Relaxed surfaces of Sc6GeS5 (C2/m)

Miller indices refer to the conventional cell with roughly a = 6.5 Å, b = 11.2 Å, c = 6.5 Å, beta = 109.3°. A slab's termination, or an adsorbate's site, needn't be the most stable one. Unless it was free, the lattice is the bulk crystal's, which may come from another functional.

A (131) slab with GeS5Sc4 beyond the crystal's formula (Ge8S40Sc46), relaxed in r2SCAN:
94
Lattice="10.5365 0 0 5.269 15.7983 0 0 0 22.8189" pbc="T T F"
Ge 10.541 5.257 7.19
Ge 7.908 13.163 7.202
S 10.512 0.02 7.378
S 2.642 2.61 7.397
S 7.902 2.601 7.396
S 5.27 5.155 7.378
S 7.97 7.921 7.423
S 13.113 7.904 7.443
S 10.55 10.526 7.403
S 5.251 10.621 7.44
S 13.166 13.183 7.384
S 10.57 15.777 7.403
Sc 5.268 2.612 7.614
Sc 10.544 2.65 7.626
Sc 2.642 5.314 7.618
Sc 7.901 5.324 7.6
Sc 10.538 7.879 7.626
Sc 7.851 10.533 7.617
Sc 13.216 10.486 7.607
Sc 5.297 13.175 7.653
Sc 10.508 13.151 7.669
Sc 7.904 15.764 7.65
Sc 13.18 15.791 7.701
Sc 5.27 5.287 10.039
Sc 10.538 5.274 10.042
Sc 7.854 7.905 10.046
Sc 10.536 0.007 10.059
Sc 2.633 2.635 10.112
Ge 5.269 2.632 10.138
Sc 7.911 2.633 10.107
S 10.543 2.643 10.105
S 2.634 5.276 10.127
S 7.906 5.274 10.091
Sc 2.672 7.901 10.081
S 5.263 7.893 10.101
S 10.53 7.898 10.123
Sc 5.262 10.499 10.076
S 7.89 10.533 10.117
Sc 10.527 10.528 10.095
Ge 13.166 10.536 10.141
Sc 7.896 13.158 10.063
Sc 13.175 13.169 10.128
S 7.898 15.789 10.13
Sc 10.54 15.781 10.116
S 13.178 15.787 10.147
S 5.273 13.162 10.155
S 10.53 13.16 10.166
Ge 0 0.001 12.681
Sc 7.894 0 12.711
S 2.639 2.642 12.689
S 7.895 2.644 12.672
Sc 10.534 2.65 12.702
S 5.264 5.269 12.664
Sc 7.898 5.263 12.691
S 10.544 5.271 12.653
S 2.648 7.898 12.702
Sc 5.275 7.933 12.743
Ge 7.908 7.896 12.678
Sc 10.546 7.904 12.724
S 5.275 10.538 12.718
Sc 7.865 10.53 12.738
S 10.544 10.533 12.695
S 7.903 13.155 12.692
S 13.168 13.157 12.728
Sc 7.904 15.796 12.707
S 10.531 15.789 12.714
Sc 5.269 2.626 12.76
Sc 2.641 5.273 12.756
Sc 13.22 10.526 12.772
Sc 5.267 13.144 12.78
Sc 10.536 13.158 12.777
Sc 7.894 2.64 15.118
Sc 10.566 5.28 15.15
Sc 10.536 0.021 15.205
Sc 2.633 2.667 15.169
Sc 5.241 5.257 15.166
Sc 2.687 7.898 15.201
Sc 7.858 7.945 15.212
Sc 10.536 10.552 15.193
Sc 7.895 13.117 15.201
Sc 13.173 13.108 15.219
Sc 10.53 15.782 15.193
S 2.626 0.023 15.422
S 7.903 0.032 15.423
S 5.293 2.613 15.44
S 10.504 2.654 15.416
S 7.908 5.249 15.435
S 5.287 7.81 15.379
S 10.524 7.906 15.416
S 7.96 10.528 15.375
S 13.104 10.51 15.396
S 5.267 13.277 15.441
Ge 2.629 5.269 15.617
Ge 10.533 13.175 15.629

A (131) slab with GeS5Sc4 beyond the crystal's formula (Ge5S25Sc28), relaxed in r2SCAN:
58
Lattice="8.3267 0 0 3.3327 9.9955 0 0 0 25.4438" pbc="T T F"
Ge 3.342 1.664 7.195
S 8.324 0.074 7.448
S 6.676 3.332 7.399
S 1.654 4.934 7.437
S 5.105 6.621 7.39
S 8.242 8.357 7.449
Sc 5.816 0.787 7.601
Sc 0.856 2.49 7.613
Sc 4.133 4.178 7.586
Sc 7.558 5.862 7.586
Sc 5.786 9.169 7.596
Sc 3.333 1.668 10.02
Sc 4.984 6.663 10.026
S 5.817 0.829 10.107
S 0.838 2.493 10.126
Sc 6.664 3.326 10.081
S 4.162 4.161 10.094
Sc 1.682 5.027 10.061
Ge 7.493 5.827 10.13
S 2.504 7.487 10.103
Sc 8.354 8.315 10.06
S 5.83 9.165 10.112
Sc 11.632 9.96 10.07
Ge 0 0 12.722
Sc 5.837 0.826 12.712
S 3.335 1.668 12.697
Sc 9.153 2.49 12.727
S 6.66 3.332 12.739
Sc 4.153 4.169 12.693
S 1.666 4.998 12.722
S 5 6.663 12.705
Sc 2.506 7.506 12.717
S 8.324 8.328 12.747
Sc 5.822 9.17 12.732
Sc 7.506 5.827 12.751
S 5.83 0.831 15.332
S 9.156 2.508 15.341
Ge 4.166 4.168 15.314
S 10.822 7.502 15.318
S 5.842 9.167 15.337
Sc 0.027 0.036 15.374
Sc 3.305 1.68 15.384
Sc 6.675 3.332 15.418
Sc 9.977 4.968 15.383
S 7.497 5.835 15.35
Sc 4.996 6.669 15.362
Sc 8.327 8.328 15.424
Sc 5.874 0.826 17.848
Sc 10.803 7.506 17.831
Sc 5.843 9.209 17.843
Sc 4.101 4.133 17.858
Sc 7.526 5.817 17.858
S 3.417 1.638 17.995
S 10.005 5.062 18.007
S 4.983 6.664 18.045
S 3.336 9.922 17.996
S 6.555 3.375 18.054
Ge 8.317 8.332 18.249

A (131) slab with S10Sc12 beyond the crystal's formula (Ge6S40Sc48), relaxed in r2SCAN:
94
Lattice="10.5365 0 0 5.269 15.7983 0 0 0 22.8189" pbc="T T F"
Ge 7.904 13.17 7.151
S 7.937 7.844 7.349
S 13.176 13.197 7.333
S 5.3 0.02 7.369
S 10.514 0.035 7.393
S 2.588 2.688 7.351
S 7.95 2.689 7.352
S 5.269 5.283 7.413
S 13.142 7.83 7.372
S 5.261 10.491 7.368
S 10.546 10.499 7.385
Sc 2.643 0.008 7.628
Sc 5.277 2.656 7.601
Sc 7.907 10.526 7.608
Sc 13.169 10.487 7.599
Sc 5.297 13.164 7.608
Sc 10.517 13.156 7.619
Sc 7.907 0.075 7.677
Sc 10.536 2.604 7.696
Sc 2.723 5.26 7.743
Sc 7.82 5.268 7.715
Sc 5.267 7.882 7.69
Sc 10.54 7.936 7.707
Sc 7.912 13.168 10.026
S 2.633 0.001 10.109
S 7.907 -0.001 10.126
Sc 10.541 0.032 10.072
Sc 2.604 2.645 10.118
Ge 5.269 2.636 10.121
Sc 7.938 2.644 10.107
S 10.541 2.649 10.145
Sc 5.273 5.281 10.147
S 5.273 7.89 10.146
Sc 7.919 7.892 10.066
Sc 13.155 7.881 10.121
Sc 5.274 10.516 10.103
S 7.898 10.532 10.089
Sc 10.522 10.52 10.101
Ge 13.172 10.53 10.117
S 5.274 13.174 10.082
S 10.532 13.166 10.108
Sc 13.163 13.172 10.089
Sc 10.536 15.785 10.1
S 2.636 5.273 10.208
S 7.905 5.273 10.168
Sc 10.538 5.262 10.153
S 10.534 7.885 10.152
S 7.901 13.158 12.611
S 2.635 2.633 12.71
Sc 5.264 2.601 12.747
S 7.898 2.634 12.693
Sc 10.537 2.646 12.719
S 5.263 5.257 12.737
Sc 7.911 5.26 12.73
S 10.542 5.266 12.711
S 2.639 7.899 12.73
Sc 5.263 7.916 12.716
Ge 7.902 7.902 12.702
Sc 10.551 7.912 12.718
S 5.264 10.541 12.672
S 10.54 10.546 12.667
Sc 7.919 10.55 12.698
Sc 5.264 13.151 12.672
Sc 10.536 13.169 12.666
S 13.169 13.159 12.651
Ge 5.269 15.795 12.698
Sc 7.933 15.787 12.701
S 10.533 15.783 12.674
Sc 13.136 15.788 12.712
Sc 2.625 5.263 12.793
Sc 13.155 10.539 12.752
Sc 5.268 0.029 15.122
Sc 7.897 2.558 15.142
Sc 5.27 10.55 15.129
Sc 10.534 10.495 15.112
Sc 7.815 13.172 15.076
Sc 13.254 13.163 15.104
Sc 2.626 2.625 15.191
Sc 5.24 5.267 15.211
Sc 10.556 5.275 15.2
Sc 7.905 7.945 15.22
Sc 13.167 7.905 15.211
Sc 15.796 15.776 15.218
S 5.29 2.598 15.426
S 10.504 2.613 15.45
S 10.528 7.932 15.434
S 7.932 10.601 15.447
S 5.269 13.148 15.406
S 7.898 5.234 15.485
S 5.277 7.94 15.451
S 13.137 10.587 15.47
S 7.949 15.744 15.468
S 13.124 15.742 15.467
Ge 2.633 5.261 15.668

A (131) slab with S10Sc4 beyond the crystal's formula (Ge8S50Sc52), relaxed in r2SCAN:
110
Lattice="11.1736 0 0 -3.7305 14.8974 0 0 0 25.452" pbc="T T F"
Ge 7.443 11.174 7.203
S -0.133 3.687 7.448
S 7.596 3.685 7.433
S -0.043 7.549 7.446
S 0.023 11.16 7.422
S 3.691 11.166 7.417
S -0.021 14.725 7.421
S 3.798 14.831 7.438
Sc 9.316 5.537 7.546
S 7.518 7.502 7.466
S 3.699 7.639 7.472
S 7.364 14.849 7.476
Sc 9.316 1.881 7.608
Sc -1.883 9.336 7.621
Sc 5.617 9.273 7.606
Sc 5.595 13.009 7.634
Sc -1.903 13.069 7.604
Sc 1.852 13.092 7.58
Sc 1.861 9.274 7.665
Sc 7.396 3.742 9.946
Sc 3.735 0.031 9.955
Sc 0.053 3.739 9.954
Sc 3.728 7.386 10.023
Sc 7.458 11.175 10.046
Sc 0.041 0.019 10.08
Sc 7.408 0.021 10.068
S 1.902 1.898 10.092
S 5.557 1.895 10.075
S 9.307 1.861 10.117
S 1.893 5.549 10.083
S 5.555 5.55 10.073
Ge 9.316 5.576 10.11
Sc 0.034 7.418 10.078
Sc 7.416 7.42 10.074
S -1.863 9.309 10.136
S 1.853 9.3 10.139
S 5.59 9.306 10.112
Sc -0.023 11.186 10.119
Sc 3.721 11.164 10.116
S -1.868 13.041 10.117
Ge 1.851 13.039 10.125
S 5.589 13.039 10.137
Sc 3.726 3.73 10.285
Ge 0 0 12.726
S 3.727 0 12.705
S 7.447 0 12.747
Sc 1.861 1.868 12.728
Sc 5.578 1.856 12.713
Sc 9.316 1.853 12.748
S 0.001 3.728 12.724
S 7.445 3.722 12.675
Sc 1.866 5.579 12.731
Sc 5.577 5.593 12.723
Sc 9.318 5.582 12.724
Ge 3.722 7.449 12.726
S 7.449 7.446 12.722
S -0.006 7.451 12.73
Sc -1.875 9.315 12.728
Sc 1.866 9.305 12.729
Sc 5.577 9.319 12.721
S 3.718 11.183 12.697
S 7.442 11.17 12.728
Sc -1.873 13.044 12.704
Sc 1.865 13.042 12.739
Sc 5.582 13.03 12.724
S 3.725 3.715 12.755
S -0.002 11.175 12.776
Sc 3.717 11.167 15.167
S 1.854 1.858 15.315
Ge 5.592 1.858 15.327
S 9.311 1.857 15.335
Sc 3.722 3.734 15.336
Sc 7.466 3.712 15.333
S 1.853 5.592 15.34
S 5.59 5.598 15.313
S 9.306 5.588 15.316
Ge -1.873 9.322 15.342
S -1.864 13.036 15.335
Sc -0.015 3.723 15.406
Sc 0.027 7.478 15.378
Sc 3.715 7.512 15.429
Sc 7.409 7.48 15.374
S 1.888 9.347 15.379
S 5.55 9.348 15.369
S 1.886 13.003 15.377
S 5.541 13 15.36
Sc 0.035 14.877 15.384
Sc 7.402 14.878 15.372
Sc 0.047 11.156 15.506
Sc 7.39 11.158 15.498
Sc 3.708 14.867 15.497
Sc 9.346 1.828 17.848
Sc 1.848 1.888 17.818
Sc 1.826 5.625 17.846
Sc 5.582 5.624 17.787
Sc 9.326 5.561 17.831
Sc -1.873 13.016 17.844
Sc 5.591 1.806 17.872
Sc -1.873 9.36 17.906
S 0.079 0.049 17.976
S 3.645 0.067 18.014
S 7.464 0.172 18.031
S 3.752 3.731 18.034
S 7.42 3.737 18.03
S 3.744 7.259 17.98
S 7.486 7.348 18.006
S -0.075 7.396 17.986
S -0.153 11.212 18.019
S 7.576 11.211 18.004
Ge 0 3.724 18.249

A (131) slab with S10Sc6 beyond the crystal's formula (Ge8S50Sc54), relaxed in r2SCAN:
112
Lattice="11.1736 0 0 -3.7305 14.8974 0 0 0 25.452" pbc="T T F"
Ge 7.431 11.167 7.173
S 0.036 3.573 7.377
S 7.683 3.712 7.394
S -0.029 7.552 7.424
S 0.025 11.195 7.393
S 3.669 11.189 7.405
S 3.783 14.835 7.41
S 7.359 14.816 7.398
S -0.124 14.89 7.363
Sc 9.369 5.593 7.549
S 7.544 7.492 7.453
S 3.697 7.645 7.463
Sc 1.647 1.619 7.647
Sc 9.284 1.834 7.635
Sc 5.626 9.267 7.602
Sc -1.874 9.351 7.62
Sc -1.893 12.999 7.64
Sc 5.564 12.972 7.641
Sc 1.837 13.122 7.581
Sc 1.862 9.293 7.665
Sc 7.419 3.746 9.923
Sc 3.712 0.025 10.03
Sc 7.402 0.039 10.049
Sc 0.047 3.717 10.025
Sc 3.726 7.385 10.022
Sc 7.465 11.177 10.016
S 1.894 1.886 10.107
S 5.551 1.907 10.076
S 9.303 1.858 10.129
S 1.893 5.543 10.086
S 5.567 5.551 10.068
Ge 9.336 5.572 10.096
Sc 0.054 7.423 10.077
Sc 7.427 7.408 10.064
S -1.857 9.307 10.137
S 1.85 9.306 10.137
S 5.591 9.306 10.109
Sc -0.027 11.198 10.09
Sc 3.701 11.165 10.09
S -1.869 13.03 10.142
S 5.571 13.027 10.145
Ge 1.844 13.054 10.113
Sc -3.699 14.891 10.06
Sc 3.744 3.758 10.315
Ge 0 0 12.726
S 3.725 0.004 12.724
Sc 5.595 1.847 12.726
Sc 9.316 1.849 12.741
Sc 1.856 1.854 12.689
S 0.005 3.725 12.746
S 7.446 3.725 12.676
Sc 1.864 5.588 12.735
Sc 5.585 5.597 12.731
Sc 9.32 5.575 12.71
S -0.012 7.448 12.734
Ge 3.722 7.449 12.726
S 7.455 7.449 12.718
Sc -1.877 9.323 12.742
Sc 1.858 9.301 12.721
Sc 5.579 9.309 12.717
S 3.713 11.181 12.677
S 7.438 11.172 12.706
Sc -1.873 13.048 12.711
Sc 1.848 13.051 12.726
S 3.718 14.894 12.728
S 3.73 3.716 12.775
S -0.003 11.173 12.776
Sc 5.587 13.043 12.763
Sc 3.699 11.14 15.137
Ge 5.599 1.844 15.338
S 1.872 1.87 15.307
S 9.312 1.868 15.31
S 1.852 5.592 15.343
S 5.593 5.591 15.315
S 9.3 5.59 15.315
S -1.86 13.04 15.323
S 5.549 13.011 15.345
Sc 11.142 0.007 15.392
Sc -0.022 3.721 15.436
Sc 3.742 3.732 15.362
Sc 7.47 3.7 15.362
Sc 0.016 7.489 15.388
Sc 3.717 7.512 15.43
Sc 7.389 7.475 15.375
Ge -1.893 9.325 15.356
S 1.876 9.346 15.384
S 5.55 9.355 15.366
Sc 7.396 11.181 15.427
S 1.892 12.991 15.376
Sc 0.041 14.858 15.403
Sc 3.731 14.872 15.422
Sc 0.024 11.151 15.529
Sc 1.88 1.925 17.811
Sc 9.336 1.899 17.812
Sc 9.317 5.547 17.832
Sc 1.817 5.63 17.85
Sc 5.581 5.604 17.787
Sc -1.841 13.063 17.817
Sc 5.796 13.278 17.805
Sc 5.606 1.776 17.871
Sc -1.926 9.305 17.903
S 3.66 0.062 18.042
S 3.774 3.708 18.047
S 3.746 7.252 17.989
S 7.472 7.345 18.028
S -0.101 7.405 17.999
S 7.567 0.007 18.089
S 0.084 0.081 18.054
S 7.418 3.702 18.059
S -0.24 11.186 18.058
S 7.407 11.325 18.075
Ge 0.012 3.731 18.279

A (10-1) slab with N added as an adsorbate (Ge3NS15Sc18), relaxed in RPBE with the first 24 atoms held:
37
Lattice="7.5343 0 0 0 11.3021 0 0 0 20.2414" pbc="T T F"
Ge 1.893 5.651 5.887
S 1.872 1.859 6.105
S 5.663 1.878 6.058
S 1.872 9.443 6.105
S 5.663 9.424 6.058
S 5.647 5.651 6.191
Sc 3.762 0 6.323
Sc 0.003 0 6.426
Sc 0.014 3.796 6.377
Sc 3.753 3.777 6.382
Sc 0.014 7.506 6.377
Sc 3.753 7.526 6.382
Sc 1.872 5.651 8.824
S 0.001 0 8.871
Ge 3.769 0 8.871
Sc 1.855 1.879 8.874
Sc 5.682 1.879 8.868
S 0.001 3.771 8.871
S 3.769 3.769 8.871
Sc 5.665 5.651 8.918
S 0.001 7.531 8.871
S 3.769 7.533 8.871
Sc 1.855 9.423 8.874
Sc 5.682 9.423 8.868
Sc 7.5 0 11.322
Sc 3.726 3.618 11.331
Sc 3.727 7.684 11.331
Sc 3.761 0 11.422
S 2.078 5.651 11.389
S 5.66 1.854 11.646
Sc 7.477 4.016 11.567
Sc 7.477 7.286 11.567
S 5.66 9.448 11.646
S 1.819 1.861 11.672
S 1.819 9.441 11.672
Ge 5.315 5.651 12.002
N 7.107 5.651 12.669

A (131) slab with N added as an adsorbate (Ge3NS15Sc18), relaxed in RPBE with the first 24 atoms held:
37
Lattice="8.4236 0 0 3.3693 10.1112 0 0 0 20.2446" pbc="T T F"
Ge 3.365 1.683 5.877
S 6.766 3.377 6.085
S 10.109 5.088 6.107
S 5.039 6.753 6.062
S 8.447 8.408 6.111
S 11.774 10.089 6.17
Sc 7.59 5.899 6.327
Sc 5.875 0.85 6.379
Sc 0.86 2.519 6.382
Sc 4.213 4.19 6.364
Sc 10.942 7.589 6.445
Sc 5.91 9.291 6.385
Sc 3.378 1.692 8.819
S 4.207 4.206 8.841
S 5.897 0.843 8.872
S 0.845 2.518 8.871
Sc 6.718 3.352 8.865
Sc 1.714 5.056 8.876
Ge 7.581 5.899 8.872
Sc 5.026 6.741 8.869
S 2.532 7.591 8.904
Sc 8.445 8.445 8.88
S 5.895 9.279 8.874
Sc 11.785 10.105 8.926
Sc 4.164 4.228 11.289
Sc 6.039 9.24 11.344
Sc 7.561 5.939 11.411
Sc 2.494 7.437 11.363
S 6.613 3.552 11.497
Sc 6.139 0.899 11.576
S 3.417 1.688 11.559
Sc 9.086 2.352 11.567
S 5.051 6.697 11.597
S 10.059 4.963 11.691
S 8.475 8.42 11.69
Ge 3.53 9.81 11.938
N 7.788 1.279 12.661
